Relaxed structures: P-6m2 TaN(10-10) on Cmcm FeAl6(001)

14 cells of TaN(10-10) on 5 of FeAl6(001), with [1-21-6] along [010]; the film is strained by +1.2% and −1.6% in the plane and +0.1% along its normal. The learned potential PET-MAD placed the film on the substrate, for up to three pairs of terminations. DFT then relaxed up to 6 Å on each side of the interface, with the rest of the substrate held and the rest of the film rigid, and the same atoms of each slab alone.

The interface (90 Al, 15 Fe, 70 N and 70 Ta atoms), relaxed in r2SCAN+rVV10:
245
Lattice="-4.1867 4.8275 0 -16.0094 -9.655 0 0 0 38.4" pbc="T T F"
Al -16.778 -3.151 6.944
Al -11.902 -3.151 6.944
Al -7.025 -3.151 6.944
Al -6.335 1.676 6.944
Al -1.459 1.676 6.944
Al -15.094 -7.141 8.12
Al -17.942 -5.384 8.127
Al -13.065 -5.384 8.127
Al -14.405 -2.313 8.12
Al -9.528 -2.313 8.12
Al -4.651 -2.313 8.12
Al -12.376 -0.556 8.127
Al -7.499 -0.556 8.127
Al -2.622 -0.556 8.127
Al -3.962 2.515 8.12
Fe -15.489 -4.632 8.33
Fe -10.612 -4.632 8.33
Fe -9.922 0.196 8.33
Fe -5.046 0.196 8.33
Fe -0.169 0.196 8.33
Al -16.796 -3.126 9.563
Al -11.919 -3.126 9.563
Al -7.043 -3.126 9.563
Al -6.353 1.701 9.563
Al -1.476 1.702 9.563
Al -15.04 -8.797 10.377
Al -16.305 -5.668 10.377
Al -11.428 -5.668 10.377
Al -14.35 -3.97 10.377
Al -9.474 -3.97 10.377
Al -10.738 -0.841 10.377
Al -5.862 -0.841 10.377
Al -8.784 0.858 10.377
Al -3.907 0.858 10.377
Al -5.172 3.987 10.377
Al -13.855 -6.516 11.223
Al -13.166 -1.688 11.223
Al -8.289 -1.688 11.223
Al -3.413 -1.688 11.223
Al -2.723 3.139 11.223
Al -16.217 -7.37 12.54
Fe -15.16 -5.012 12.54
Fe -10.283 -5.012 12.54
Al -17.552 -4.299 12.54
Al -12.676 -4.299 12.54
Al -7.799 -4.299 12.54
Al -15.527 -2.542 12.54
Al -10.65 -2.542 12.54
Al -5.774 -2.542 12.54
Fe -9.593 -0.184 12.54
Fe -4.717 -0.184 12.54
Al -7.109 0.528 12.54
Al -2.233 0.528 12.54
Al -5.084 2.285 12.54
Fe -4.027 4.643 12.54
Al -13.843 -6.53 13.853
Al -13.153 -1.703 13.853
Al -8.276 -1.703 13.853
Al -3.4 -1.703 13.853
Al -2.71 3.125 13.853
Al -16.302 -5.673 14.645
Al -15.044 -8.848 14.67
Al -14.262 -4.01 14.74
Al -5.872 -0.877 14.716
Al -8.806 0.815 14.695
Al -3.905 0.838 14.699
Al -5.191 4.004 14.688
Al -11.477 -5.58 14.764
Al -9.531 -3.894 14.757
Al -10.747 -0.865 14.752
Al -16.728 -3.161 15.397
Al -6.336 1.649 15.479
Al -1.55 1.75 15.728
Al -7.138 -3.087 15.786
Al -11.97 -2.986 15.864
Al -15.157 -7.145 16.578
Al -4.737 -2.352 16.695
Al -17.896 -5.404 16.771
Fe -15.497 -4.656 16.813
Al -2.658 -0.498 16.75
Al -12.492 -0.44 16.817
Al -3.981 2.622 16.766
Al -14.442 -2.239 16.864
Al -7.494 -0.561 16.926
Fe -9.929 0.163 16.892
Fe -0.211 0.191 16.889
Al -13.143 -5.227 16.995
Fe -5.019 0.164 16.959
Al -9.568 -2.249 17.053
Fe -10.69 -4.537 17.182
Al -17.04 -3.059 17.914
Al -6.466 1.82 18.02
Al -17.48 -7.63 18.719
Al -12.18 -3.006 18.798
Al -6.881 -2.612 18.8
Al -18.962 -4.398 18.895
Al -4.104 -1.312 18.937
Al -10.932 -0.548 18.944
Al -8.633 0.853 18.91
Al -5.355 4.021 18.907
Al -14.809 -6.39 18.954
Al -11.542 -5.931 18.98
Al -14.811 -3.782 18.972
Al -4.081 1.307 18.965
Al -9.354 -4.07 19.153
N -17.73 -7.554 20.744
N -18.473 -4.79 20.719
N -12.59 -3.424 20.741
N -9.744 -2.81 20.748
N -6.907 -2.04 20.717
N -10.402 -0.039 20.748
N -7.621 0.675 20.702
N -14.882 -6.824 20.801
N -11.963 -6.144 20.813
N -9.146 -5.444 20.773
N -15.516 -4.096 20.763
N -4.029 -1.334 20.815
N -4.643 1.377 20.798
N -5.295 4.142 20.797
Ta -16.017 -8.586 21.515
Ta -13.105 -7.894 21.468
Ta -16.663 -5.822 21.475
Ta -13.746 -5.131 21.499
Ta -7.973 -3.782 21.511
Ta -5.14 -3.084 21.484
Ta -14.386 -2.366 21.488
Ta -11.539 -1.72 21.479
Ta -8.661 -1.049 21.496
Ta -5.8 -0.324 21.488
Ta -2.866 0.369 21.495
Ta -6.441 2.416 21.468
Ta -3.529 3.119 21.486
Ta -10.872 -4.449 21.568
N -16.331 -7.207 23.183
N -13.441 -6.528 23.182
N -10.552 -5.843 23.213
N -19.867 -5.15 23.179
N -16.984 -4.452 23.162
N -14.089 -3.764 23.184
N -11.209 -3.079 23.212
N -8.322 -2.398 23.192
N -5.452 -1.698 23.185
N -2.563 -1.019 23.18
N -11.854 -0.33 23.197
N -8.986 0.358 23.18
N -6.107 1.054 23.168
N -3.206 1.746 23.181
Ta -14.558 -8.249 24.03
Ta -18.1 -6.182 24.028
Ta -15.212 -5.491 24.031
Ta -12.33 -4.806 24.05
Ta -6.557 -3.429 24.04
Ta -15.864 -2.737 24.029
Ta -12.975 -2.046 24.04
Ta -10.095 -1.361 24.037
Ta -7.214 -0.669 24.031
Ta -4.33 0.02 24.032
Ta -1.443 0.711 24.037
Ta -7.865 2.089 24.027
Ta -4.981 2.778 24.025
Ta -9.436 -4.117 24.054
N -17.773 -7.564 25.73
N -14.888 -6.875 25.73
N -12.003 -6.185 25.73
N -9.118 -5.495 25.73
N -18.424 -4.806 25.73
N -15.539 -4.116 25.73
N -12.654 -3.426 25.73
N -9.769 -2.737 25.73
N -6.884 -2.047 25.73
N -3.998 -1.358 25.73
N -1.113 -0.668 25.73
N -10.419 0.022 25.73
N -7.534 0.711 25.73
N -4.649 1.401 25.73
Ta -16.008 -8.599 26.574
Ta -13.123 -7.909 26.574
Ta -16.659 -5.84 26.574
Ta -13.774 -5.151 26.574
Ta -10.889 -4.461 26.574
Ta -8.004 -3.771 26.574
Ta -5.119 -3.082 26.574
Ta -14.425 -2.392 26.574
Ta -11.54 -1.702 26.574
Ta -8.654 -1.013 26.574
Ta -5.769 -0.323 26.574
Ta -2.884 0.367 26.574
Ta -6.42 2.435 26.574
Ta -3.535 3.125 26.574
N -16.334 -7.221 28.258
N -13.448 -6.532 28.258
N -10.563 -5.842 28.258
N -19.87 -5.152 28.258
N -16.984 -4.463 28.258
N -14.099 -3.773 28.258
N -11.214 -3.083 28.258
N -8.329 -2.394 28.258
N -5.444 -1.704 28.258
N -2.559 -1.014 28.258
N -11.865 -0.325 28.258
N -8.98 0.365 28.258
N -6.095 1.054 28.258
N -3.209 1.744 28.258
Ta -14.564 -8.255 29.106
Ta -18.1 -6.186 29.106
Ta -15.215 -5.496 29.106
Ta -12.33 -4.807 29.106
Ta -9.445 -4.117 29.106
Ta -6.56 -3.428 29.106
Ta -15.866 -2.738 29.106
Ta -12.981 -2.048 29.106
Ta -10.096 -1.359 29.106
Ta -7.211 -0.669 29.106
Ta -4.325 0.021 29.106
Ta -1.44 0.71 29.106
Ta -7.861 2.09 29.106
Ta -4.976 2.779 29.106
N -17.773 -7.566 30.795
N -14.888 -6.876 30.795
N -12.003 -6.186 30.795
N -9.118 -5.497 30.795
N -18.424 -4.807 30.795
N -15.539 -4.117 30.795
N -12.654 -3.428 30.795
N -9.768 -2.738 30.795
N -6.883 -2.048 30.795
N -3.998 -1.359 30.795
N -1.113 -0.669 30.795
N -10.419 0.021 30.795
N -7.534 0.71 30.795
N -4.649 1.4 30.795
Ta -16.005 -8.599 31.627
Ta -13.12 -7.91 31.627
Ta -16.656 -5.841 31.627
Ta -13.771 -5.151 31.627
Ta -10.886 -4.462 31.627
Ta -8.001 -3.772 31.627
Ta -5.116 -3.082 31.627
Ta -14.422 -2.393 31.627
Ta -11.537 -1.703 31.627
Ta -8.651 -1.013 31.627
Ta -5.766 -0.324 31.627
Ta -2.881 0.366 31.627
Ta -6.417 2.435 31.627
Ta -3.532 3.125 31.627

The strained slab of P-6m2 TaN(10-10) alone (70 N and 70 Ta atoms), relaxed in r2SCAN+rVV10:
140
Lattice="-4.1867 4.8275 0 -16.0094 -9.655 0 0 0 24" pbc="T T F"
N -15.027 -6.991 6.616
N -12.142 -6.301 6.616
N -18.563 -4.922 6.615
N -15.678 -4.232 6.616
N -12.792 -3.543 6.615
N -9.907 -2.853 6.615
N -7.022 -2.163 6.615
N -4.137 -1.474 6.616
N -13.443 -0.784 6.616
N -10.558 -0.095 6.615
N -7.673 0.595 6.616
N -4.788 1.285 6.617
N -1.903 1.974 6.616
N -5.438 4.043 6.615
Ta -16.144 -8.715 7.209
Ta -16.795 -5.956 7.209
Ta -13.909 -5.266 7.209
Ta -11.024 -4.577 7.209
Ta -8.139 -3.887 7.209
Ta -17.445 -3.198 7.209
Ta -14.56 -2.508 7.209
Ta -11.675 -1.818 7.21
Ta -8.79 -1.129 7.209
Ta -5.905 -0.439 7.209
Ta -3.019 0.251 7.209
Ta -9.441 1.63 7.209
Ta -6.556 2.319 7.209
Ta -3.67 3.009 7.21
N -16.469 -7.335 8.968
N -13.584 -6.645 8.968
N -10.699 -5.955 8.968
N -17.12 -4.576 8.968
N -14.235 -3.887 8.968
N -11.349 -3.197 8.968
N -8.464 -2.507 8.968
N -5.579 -1.818 8.968
N -2.694 -1.128 8.968
N -12 -0.438 8.968
N -9.115 0.251 8.968
N -6.23 0.941 8.968
N -3.345 1.631 8.968
N -3.995 4.389 8.968
Ta -14.701 -8.369 9.801
Ta -18.237 -6.301 9.801
Ta -15.351 -5.611 9.801
Ta -12.466 -4.921 9.801
Ta -9.581 -4.231 9.801
Ta -6.696 -3.542 9.801
Ta -16.002 -2.852 9.801
Ta -13.117 -2.163 9.801
Ta -10.232 -1.473 9.801
Ta -7.347 -0.783 9.801
Ta -4.462 -0.094 9.801
Ta -1.577 0.596 9.801
Ta -7.998 1.975 9.801
Ta -5.112 2.665 9.801
N -15.025 -6.99 11.504
N -12.14 -6.301 11.504
N -18.561 -4.921 11.504
N -15.676 -4.232 11.504
N -12.791 -3.542 11.504
N -9.905 -2.852 11.504
N -7.02 -2.163 11.504
N -4.135 -1.473 11.504
N -13.441 -0.783 11.504
N -10.556 -0.094 11.504
N -7.671 0.596 11.504
N -4.786 1.286 11.504
N -1.901 1.975 11.504
N -5.437 4.044 11.504
Ta -16.145 -8.714 12.348
Ta -16.796 -5.956 12.348
Ta -13.911 -5.266 12.348
Ta -11.025 -4.577 12.348
Ta -8.14 -3.887 12.348
Ta -17.447 -3.197 12.348
Ta -14.561 -2.507 12.348
Ta -11.676 -1.818 12.348
Ta -8.791 -1.128 12.348
Ta -5.906 -0.439 12.348
Ta -3.021 0.251 12.348
Ta -9.442 1.63 12.348
Ta -6.557 2.32 12.348
Ta -3.672 3.01 12.348
N -16.47 -7.337 14.032
N -13.585 -6.647 14.032
N -10.7 -5.957 14.032
N -17.121 -4.578 14.032
N -14.236 -3.888 14.032
N -11.351 -3.199 14.032
N -8.466 -2.509 14.032
N -5.58 -1.82 14.032
N -2.695 -1.13 14.032
N -12.002 -0.44 14.032
N -9.116 0.249 14.032
N -6.231 0.939 14.032
N -3.346 1.629 14.032
N -3.997 4.387 14.032
Ta -14.701 -8.37 14.88
Ta -18.237 -6.301 14.88
Ta -15.352 -5.612 14.88
Ta -12.467 -4.922 14.88
Ta -9.582 -4.233 14.88
Ta -6.697 -3.543 14.88
Ta -16.003 -2.853 14.88
Ta -13.118 -2.164 14.88
Ta -10.232 -1.474 14.88
Ta -7.347 -0.784 14.88
Ta -4.462 -0.095 14.88
Ta -1.577 0.595 14.88
Ta -7.998 1.974 14.88
Ta -5.113 2.664 14.88
N -15.025 -6.991 16.569
N -12.139 -6.302 16.569
N -18.561 -4.922 16.569
N -15.675 -4.233 16.569
N -12.79 -3.543 16.569
N -9.905 -2.853 16.569
N -7.02 -2.164 16.569
N -4.135 -1.474 16.569
N -13.441 -0.785 16.569
N -10.556 -0.095 16.569
N -7.671 0.595 16.569
N -4.786 1.284 16.569
N -1.9 1.974 16.569
N -5.436 4.043 16.569
Ta -16.142 -8.715 17.401
Ta -16.793 -5.956 17.401
Ta -13.908 -5.267 17.401
Ta -11.023 -4.577 17.401
Ta -8.137 -3.887 17.401
Ta -17.444 -3.198 17.401
Ta -14.558 -2.508 17.401
Ta -11.673 -1.818 17.401
Ta -8.788 -1.129 17.401
Ta -5.903 -0.439 17.401
Ta -3.018 0.251 17.401
Ta -9.439 1.63 17.401
Ta -6.554 2.319 17.401
Ta -3.669 3.009 17.401

The interface (90 Al, 15 Fe, 70 N and 70 Ta atoms), relaxed in r2SCAN+rVV10:
245
Lattice="-4.1867 4.8275 0 -16.0094 -9.655 0 0 0 38.4" pbc="T T F"
Al -15.259 -7.114 7.359
Al -17.945 -5.204 7.358
Al -13.069 -5.204 7.358
Al -14.569 -2.287 7.359
Al -9.693 -2.287 7.359
Al -4.816 -2.286 7.359
Al -12.379 -0.377 7.358
Al -7.502 -0.377 7.358
Al -2.626 -0.377 7.358
Al -4.126 2.541 7.359
Fe -15.455 -4.671 7.613
Fe -10.579 -4.671 7.613
Fe -9.889 0.156 7.613
Fe -5.012 0.156 7.613
Fe -0.136 0.156 7.613
Al -17.559 -7.864 8.468
Al -16.869 -3.037 8.468
Al -11.992 -3.037 8.468
Al -7.116 -3.037 8.468
Al -6.426 1.79 8.468
Al -15.083 -8.768 9.604
Al -16.33 -5.621 9.604
Al -11.454 -5.621 9.604
Al -14.394 -3.941 9.604
Al -9.517 -3.941 9.604
Al -10.764 -0.793 9.604
Al -5.887 -0.793 9.604
Al -8.827 0.887 9.604
Al -3.951 0.887 9.604
Al -5.197 4.034 9.604
Al -13.853 -6.519 10.378
Al -13.163 -1.692 10.378
Al -8.287 -1.692 10.378
Al -3.41 -1.692 10.378
Al -2.72 3.136 10.378
Al -16.225 -7.362 11.739
Al -17.563 -4.289 11.739
Al -12.687 -4.289 11.739
Al -7.81 -4.289 11.739
Al -15.535 -2.534 11.739
Al -10.658 -2.534 11.739
Al -5.782 -2.534 11.739
Al -7.12 0.539 11.739
Al -2.244 0.539 11.739
Al -5.092 2.293 11.739
Fe -15.162 -5.011 11.773
Fe -10.285 -5.011 11.773
Fe -9.595 -0.183 11.773
Fe -4.719 -0.183 11.773
Fe -4.029 4.644 11.773
Al -13.843 -6.53 13.043
Al -13.153 -1.703 13.043
Al -8.276 -1.703 13.043
Al -3.4 -1.703 13.043
Al -2.71 3.125 13.043
Al -15.138 -8.764 13.866
Al -16.326 -5.641 13.892
Al -11.445 -5.626 13.911
Al -14.364 -3.951 13.908
Al -9.502 -3.933 13.949
Al -10.747 -0.83 13.946
Al -5.856 -0.834 13.926
Al -8.847 0.896 13.909
Al -3.884 0.85 13.944
Al -5.266 4.064 13.939
Al -6.375 1.756 14.737
Al -16.838 -3.061 14.752
Al -7.107 -3.086 14.821
Al -11.985 -3.049 14.866
Al -17.595 -7.817 15.04
Al -15.091 -7.032 15.929
Al -18.104 -5.231 15.95
Fe -10.666 -4.61 16.023
Fe -15.559 -4.529 15.995
Al -7.627 -0.419 15.99
Fe -0.23 0.177 15.968
Fe -5.128 0.283 16.018
Al -13.129 -5.286 16.11
Al -14.499 -2.247 16.128
Al -4.665 -2.195 16.087
Fe -9.99 0.22 16.104
Al -4.053 2.571 16.146
Al -9.668 -2.226 16.247
Al -12.419 -0.525 16.155
Al -2.694 -0.173 16.518
Al -6.999 -3.088 17.41
Al -6.442 1.918 17.379
Al -12.092 -3.31 17.547
Al -16.866 -2.997 17.455
Al -16.262 -8.23 17.897
Al -16.421 -5.605 17.947
Al -6.054 -0.702 18.101
Al -9.635 -4.152 18.208
Al -10.553 -0.493 18.813
Al -4.473 1.216 18.947
Al -5.006 3.925 18.882
Al -11.623 -5.822 18.956
Al -14.693 -3.817 18.963
Al -3.76 -1.358 19.014
Al -8.096 0.692 19.042
Al -2.255 2.487 19.035
Al -14.387 -6.556 19.073
Al -18.494 -4.546 19.102
Al -8.318 -2.014 19.266
Al -13.019 -1.61 19.285
N -1.079 -0.541 20.826
N -10.417 0.175 20.84
N -17.745 -7.383 20.889
N -14.79 -6.716 20.929
N -11.923 -6.008 20.872
N -15.432 -3.927 20.872
N -12.596 -3.194 20.915
N -9.633 -2.567 20.909
N -6.94 -1.918 20.884
N -3.925 -1.235 20.919
N -7.532 0.879 20.908
N -4.617 1.53 20.891
N -9.039 -5.376 20.957
N -18.352 -4.606 20.975
Ta -15.957 -8.427 21.591
Ta -13.028 -7.736 21.635
Ta -16.578 -5.661 21.591
Ta -13.686 -4.957 21.609
Ta -10.816 -4.272 21.573
Ta -5.118 -2.923 21.596
Ta -11.452 -1.545 21.643
Ta -5.758 -0.186 21.565
Ta -2.839 0.518 21.6
Ta -6.376 2.574 21.626
Ta -3.49 3.29 21.615
Ta -7.959 -3.631 21.664
Ta -14.358 -2.218 21.669
Ta -8.629 -0.836 21.671
N -16.281 -7.052 23.29
N -13.384 -6.36 23.312
N -10.512 -5.667 23.326
N -19.825 -4.982 23.299
N -16.919 -4.295 23.309
N -14.039 -3.607 23.329
N -11.15 -2.92 23.322
N -8.279 -2.227 23.347
N -5.407 -1.536 23.294
N -2.51 -0.851 23.298
N -11.807 -0.162 23.341
N -8.941 0.545 23.325
N -6.051 1.212 23.3
N -3.162 1.905 23.3
Ta -4.282 0.184 24.147
Ta -1.392 0.878 24.148
Ta -14.515 -8.088 24.155
Ta -18.049 -6.019 24.152
Ta -15.16 -5.33 24.155
Ta -12.271 -4.637 24.159
Ta -9.4 -3.954 24.17
Ta -6.509 -3.257 24.17
Ta -15.813 -2.569 24.173
Ta -12.925 -1.881 24.178
Ta -10.047 -1.193 24.181
Ta -7.158 -0.499 24.165
Ta -7.819 2.257 24.156
Ta -4.927 2.943 24.156
N -17.724 -7.398 25.859
N -14.839 -6.709 25.859
N -11.954 -6.019 25.859
N -9.068 -5.329 25.859
N -18.375 -4.64 25.859
N -15.489 -3.95 25.859
N -12.604 -3.261 25.859
N -9.719 -2.571 25.859
N -6.834 -1.881 25.859
N -3.949 -1.192 25.859
N -1.064 -0.502 25.859
N -10.37 0.188 25.859
N -7.485 0.877 25.859
N -4.599 1.567 25.859
Ta -15.959 -8.433 26.703
Ta -13.073 -7.743 26.703
Ta -16.609 -5.674 26.703
Ta -13.724 -4.985 26.703
Ta -10.839 -4.295 26.703
Ta -7.954 -3.605 26.703
Ta -5.069 -2.916 26.703
Ta -14.375 -2.226 26.703
Ta -11.49 -1.537 26.703
Ta -8.605 -0.847 26.703
Ta -5.72 -0.157 26.703
Ta -2.834 0.532 26.703
Ta -6.37 2.601 26.703
Ta -3.485 3.291 26.703
N -16.284 -7.055 28.387
N -13.399 -6.366 28.387
N -10.514 -5.676 28.387
N -19.82 -4.986 28.387
N -16.935 -4.297 28.387
N -14.05 -3.607 28.387
N -11.165 -2.917 28.387
N -8.279 -2.228 28.387
N -5.394 -1.538 28.387
N -2.509 -0.849 28.387
N -11.815 -0.159 28.387
N -8.93 0.531 28.387
N -6.045 1.22 28.387
N -3.16 1.91 28.387
Ta -14.515 -8.089 29.234
Ta -18.051 -6.02 29.234
Ta -15.166 -5.33 29.234
Ta -12.28 -4.641 29.234
Ta -9.395 -3.951 29.234
Ta -6.51 -3.262 29.234
Ta -15.816 -2.572 29.234
Ta -12.931 -1.882 29.234
Ta -10.046 -1.193 29.234
Ta -7.161 -0.503 29.234
Ta -4.276 0.187 29.234
Ta -1.391 0.876 29.234
Ta -7.812 2.256 29.234
Ta -4.926 2.945 29.234
N -17.723 -7.4 30.924
N -14.838 -6.71 30.924
N -11.953 -6.02 30.924
N -9.068 -5.331 30.924
N -18.374 -4.641 30.924
N -15.489 -3.951 30.924
N -12.604 -3.262 30.924
N -9.719 -2.572 30.924
N -6.834 -1.882 30.924
N -3.948 -1.193 30.924
N -1.063 -0.503 30.924
N -10.37 0.187 30.924
N -7.484 0.876 30.924
N -4.599 1.566 30.924
Ta -15.956 -8.434 31.755
Ta -13.07 -7.744 31.755
Ta -16.606 -5.675 31.755
Ta -13.721 -4.985 31.755
Ta -10.836 -4.296 31.755
Ta -7.951 -3.606 31.755
Ta -5.066 -2.916 31.755
Ta -14.372 -2.227 31.755
Ta -11.487 -1.537 31.755
Ta -8.602 -0.847 31.755
Ta -5.717 -0.158 31.755
Ta -2.831 0.532 31.755
Ta -6.367 2.601 31.755
Ta -3.482 3.291 31.755
